Relaxed structures: In0.1875Ga0.8125As0.0625P0.9375/In0.5625Ga0.4375As0.8125P0.1875 on GaAs(001)

Each layer is strained to the substrate's lattice, and an alloy is one quasirandom cell.

A superlattice of the two layers (As20Ga29In19P28), relaxed in r2SCAN:
96
Lattice="7.9917 0 0 0 7.9917 0 0 0 34.4241" pbc="T T T"
In 7.976 0.016 0.702
Ga 4.028 0.058 0.742
Ga 4.03 3.941 0.684
Ga 7.963 3.971 0.746
P 2.028 3.973 1.998
P 2.093 0.017 2.095
P 5.967 3.984 2.07
P 5.913 0.011 2.168
Ga 2.045 5.97 3.349
Ga 2.034 2.019 3.362
Ga 5.963 2.029 3.434
Ga 5.954 5.963 3.415
P 0.036 2.084 4.636
P 0.024 5.911 4.637
P 3.962 2.006 4.745
P 3.978 5.995 4.763
Ga 0.076 3.988 6.021
Ga 3.934 3.988 6.044
In 0.028 0.01 6.077
Ga 3.967 0.021 6.094
As 5.995 3.914 7.337
P 2.014 4 7.432
P 5.9 0.098 7.451
P 2.091 7.988 7.544
Ga 2.028 2.03 8.803
Ga 5.959 2 8.835
Ga 2.037 5.961 8.817
In 5.967 6.003 8.848
P 0.009 2.08 10.09
P 3.981 2.016 10.193
P 0.114 5.912 10.176
P 3.892 5.985 10.277
Ga 3.959 0.018 11.538
Ga 0.03 3.978 11.517
In 0.034 0.022 11.569
Ga 3.971 3.985 11.553
P 5.999 3.998 12.817
P 5.876 0.001 12.914
P 1.995 3.981 12.894
P 2.116 0.013 12.996
Ga 2.035 2.022 14.246
Ga 5.957 2.028 14.171
Ga 2.032 5.97 14.247
Ga 5.963 5.966 14.179
P 7.969 1.982 15.432
P 7.962 6.022 15.469
P 4.02 2.094 15.562
P 4.03 5.9 15.58
In 7.965 3.981 16.946
In 4.054 0.013 17.026
In 7.915 0.032 17.03
Ga 4.027 3.985 16.967
As 2.091 3.981 18.414
As 5.903 3.908 18.508
As 1.991 0.002 18.568
P 5.98 0.106 18.664
In 5.98 5.99 20.048
In 2.049 2.045 20.132
Ga 5.934 2.016 20.055
In 2.008 5.934 20.098
P 4.124 2.08 21.575
As 7.863 2.079 21.555
As 4.013 5.908 21.708
As 7.972 5.9 21.692
In 4.071 0.076 23.117
Ga 4.048 3.911 23.068
Ga 7.94 3.945 23.11
In 7.913 0.034 23.166
As 2.007 3.879 24.449
As 5.981 3.98 24.579
As 2.018 0.098 24.661
P 5.966 7.99 24.77
Ga 5.978 1.993 26.03
Ga 5.966 5.987 26.034
Ga 2.011 2.047 26.057
In 2.018 5.929 26.073
As 7.979 2.017 27.402
As 4.008 2.079 27.476
As 7.866 6.001 27.529
As 4.115 5.905 27.604
Ga 4.052 3.947 29.029
In 4.057 0.041 29.095
In 7.9 0.067 29.107
In 7.936 3.958 29.096
As 2.124 3.974 30.484
As 1.988 0.007 30.622
As 5.862 3.868 30.644
P 5.971 0.137 30.747
In 5.95 6.009 32.106
In 2.08 2.035 32.203
Ga 5.899 1.989 32.208
In 2.049 5.941 32.155
As 7.893 2.11 33.61
P 4.089 1.983 33.748
As 7.979 5.874 33.688
As 4.019 6.013 33.817
